Relaxed point defects in Ba8Bi5Te (I-4)

Each is one defect in a periodic cell, named by the atoms that it adds and removes. Nearby atoms may have rearranged, and its site needn't be the most stable one. Unless it was free, the lattice is the bulk crystal's, which may come from another functional.

One Te vacancy (Ba32Bi20Te3), relaxed in r2SCAN+rVV10:
55
Lattice="0 -10.5698 10.5686 10.5698 0 10.5686 0 10.5698 10.5686" pbc="T T T"
Ba 0.831 1.663 3.168
Bi 1.31 2.708 6.501
Ba 1.867 -0.718 7.354
Te 5.285 0 7.926
Ba 4.567 3.417 8.499
Bi 2.675 6.631 9.319
Bi 2.577 -3.975 9.351
Ba 0.819 -7.267 9.84
Ba 0.773 3.414 9.95
Ba 3.368 -0.755 11.144
Ba 7.202 0.755 11.144
Bi 3.868 -7.887 11.91
Bi 6.64 -2.652 11.873
Bi 3.929 2.652 11.873
Ba 3.621 -4.454 12.685
Ba 6.948 4.454 12.685
Ba 3.375 6.062 12.698
Te 0 5.285 13.211
Ba 9.793 -1.91 13.724
Ba 0.777 1.91 13.724
Bi 2.603 -1.417 14.512
Bi 7.967 1.417 14.512
Bi 2.633 9.214 14.549
Ba 4.53 -8.653 15.278
Ba 6.067 -1.87 15.267
Ba 4.503 1.87 15.267
Ba 6.04 8.653 15.278
Bi 5.331 -5.269 15.899
Bi 5.239 5.269 15.899
Ba 8.699 -6.058 16.471
Ba 1.871 6.058 16.471
Ba 1.982 -4.466 16.582
Ba 8.588 4.466 16.582
Bi 9.224 -2.61 17.102
Bi 1.346 2.61 17.102
Ba 1.884 -0.77 17.923
Ba 8.686 0.77 17.923
Te 5.285 0 18.495
Ba 6.055 -3.401 19.067
Ba 4.515 3.401 19.067
Ba 6.003 7.152 19.068
Bi 7.993 -6.595 19.92
Bi 7.895 3.939 19.888
Ba 9.751 -3.303 20.408
Ba 9.797 7.155 20.519
Bi 0.016 -0.046 21.091
Bi 10.554 0.046 21.091
Ba 3.415 -0.782 21.723
Ba 7.155 0.782 21.723
Bi 6.702 -2.682 22.478
Ba 7.195 4.508 23.267
Ba 9.739 -1.663 24.305
Bi 7.937 1.356 25.118
Bi 9.26 -2.708 27.639
Ba 8.702 0.718 28.491
